Relaxed structures from a DFT study of these cases:
- solid Ga(C6H14NS)2Cl (C6H14NS has SMILES CN(C)CC(C)(C)[S-]); molecular crystal, 4 formula units per primitive cell, hypothetical packing copied from the In analogue
- gaseous Ga(C6H14NS)2Cl (C6H14NS has SMILES CN(C)CC(C)(C)[S-]); 4 formula units per primitive cell, hypothetical packing copied from the In analogue

They can include metastable forms, forms that only their symmetry keeps from distorting, and reference structures, such as a clean host or a free molecule. Many lattices were held, and may come from another functional.

The crystal (Ga(C6H14NS)2Cl), relaxed in rev-vdW-DF2 with the lattice free:
{"group": "P2_12_12_1", "cell": {"a": 10.475, "b": 10.988, "c": 15.043}, "sites": [["C", "4a", 0.0007, 0.0867, 0.0066], ["C", "4a", 0.0222, 0.71, 0.2309], ["C", "4a", 0.0438, 0.1944, 0.9493], ["C", "4a", 0.0578, 0.9432, 0.6514], ["C", "4a", 0.0672, 0.726, 0.6127], ["C", "4a", 0.0838, 0.2999, 0.0098], ["C", "4a", 0.0946, 0.9131, 0.2527], ["C", "4a", 0.1334, 0.7975, 0.7559], ["C", "4a", 0.147, 0.8131, 0.1161], ["C", "4a", 0.1853, 0.5935, 0.062], ["C", "4a", 0.2365, 0.7239, 0.0687], ["C", "4a", 0.2437, 0.2262, 0.4744], ["Cl", "4a", 0.2476, 0.4657, 0.8073], ["Ga", "4a", 0.1699, 0.2799, 0.769], ["H", "4a", 0.0013, 0.8413, 0.459], ["H", "4a", 0.0081, 0.9503, 0.2203], ["H", "4a", 0.0113, 0.467, 0.9001], ["H", "4a", 0.0159, 0.6936, 0.3028], ["H", "4a", 0.0246, 0.5071, 0.5345], ["H", "4a", 0.038, 0.6229, 0.1975], ["H", "4a", 0.0452, 0.0061, 0.7075], ["H", "4a", 0.0526, 0.8131, 0.0823], ["H", "4a", 0.0688, 0.2501, 0.2928], ["H", "4a", 0.075, 0.901, 0.324], ["H", "4a", 0.0779, 0.0599, 0.0523], ["H", "4a", 0.083, 0.6125, 0.4529], ["H", "4a", 0.0877, 0.5942, 0.0338], ["H", "4a", 0.0971, 0.6412, 0.6461], ["H", "4a", 0.12, 0.8678, 0.807], ["H", "4a", 0.1211, 0.7065, 0.7849], ["H", "4a", 0.1368, 0.3705, 0.9737], ["H", "4a", 0.1464, 0.2661, 0.0632], ["H", "4a", 0.1484, 0.7587, 0.5718], ["H", "4a", 0.1556, 0.9544, 0.6244], ["H", "4a", 0.1634, 0.7768, 0.94], ["H", "4a", 0.1742, 0.9775, 0.2451], ["H", "4a", 0.1798, 0.2864, 0.4364], ["H", "4a", 0.1842, 0.5465, 0.1265], ["H", "4a", 0.1885, 0.9044, 0.1075], ["H", "4a", 0.203, 0.1336, 0.4753], ["H", "4a", 0.232, 0.8045, 0.7295], ["H", "4a", 0.2464, 0.5406, 0.0168], ["N", "4a", 0.0404, 0.8168, 0.6832], ["N", "4a", 0.1287, 0.7945, 0.2128], ["S", "4a", 0.1067, 0.2731, 0.6248], ["S", "4a", 0.1802, 0.1415, 0.8813]]}

A free molecule (12 C, 1 Cl, 1 Ga, 28 H, 2 N and 2 S atoms), relaxed in rev-vdW-DF2:
46
pbc="F F F"
H -3.105 -3.089 -2.912
H -1.627 -3.961 -2.428
H -1.511 -2.581 -3.551
H -3.686 -2.672 -0.438
H -2.412 -2.06 0.668
H -2.236 -3.652 -0.084
H 3.881 3.312 1.277
H 3.405 3.125 -0.44
H 2.478 4.206 0.634
H 2.407 2.304 3.132
H 1.11 3.328 2.457
H 0.814 1.601 2.699
H -4.182 0.95 -0.553
H -2.99 1.47 0.691
H -3.434 -0.242 0.564
H -2.908 1.902 -2.366
H -1.13 1.639 -2.42
H -1.85 2.567 -1.076
H 3.188 -1.236 2.647
H 1.533 -1.889 2.38
H 1.734 -0.246 3.016
H 3.858 -1.629 0.364
H 2.738 -1.176 -0.968
H 2.268 -2.447 0.195
H -1.918 -0.405 -2.85
H -3.5 -0.719 -2.089
H 3.356 0.819 -0.18
H 3.752 0.791 1.559
Cl -1.026 -0.295 2.163
S -0.064 -1.876 -1.147
S 0.721 2.064 -0.237
C -2.035 -2.968 -2.665
C -2.597 -2.626 -0.253
C 3.023 3.252 0.584
C 1.576 2.333 2.404
C -1.877 -2.024 -1.465
C 2.104 2.09 0.986
C -3.257 0.67 -0.012
C -2.001 1.719 -1.756
C 2.156 -0.987 2.331
C 2.795 -1.491 0.083
C -2.408 -0.649 -1.896
C 2.915 0.795 0.828
N -2.148 0.477 -0.969
N 2.159 -0.474 0.946
Ga -0.07 -0.02 0.148
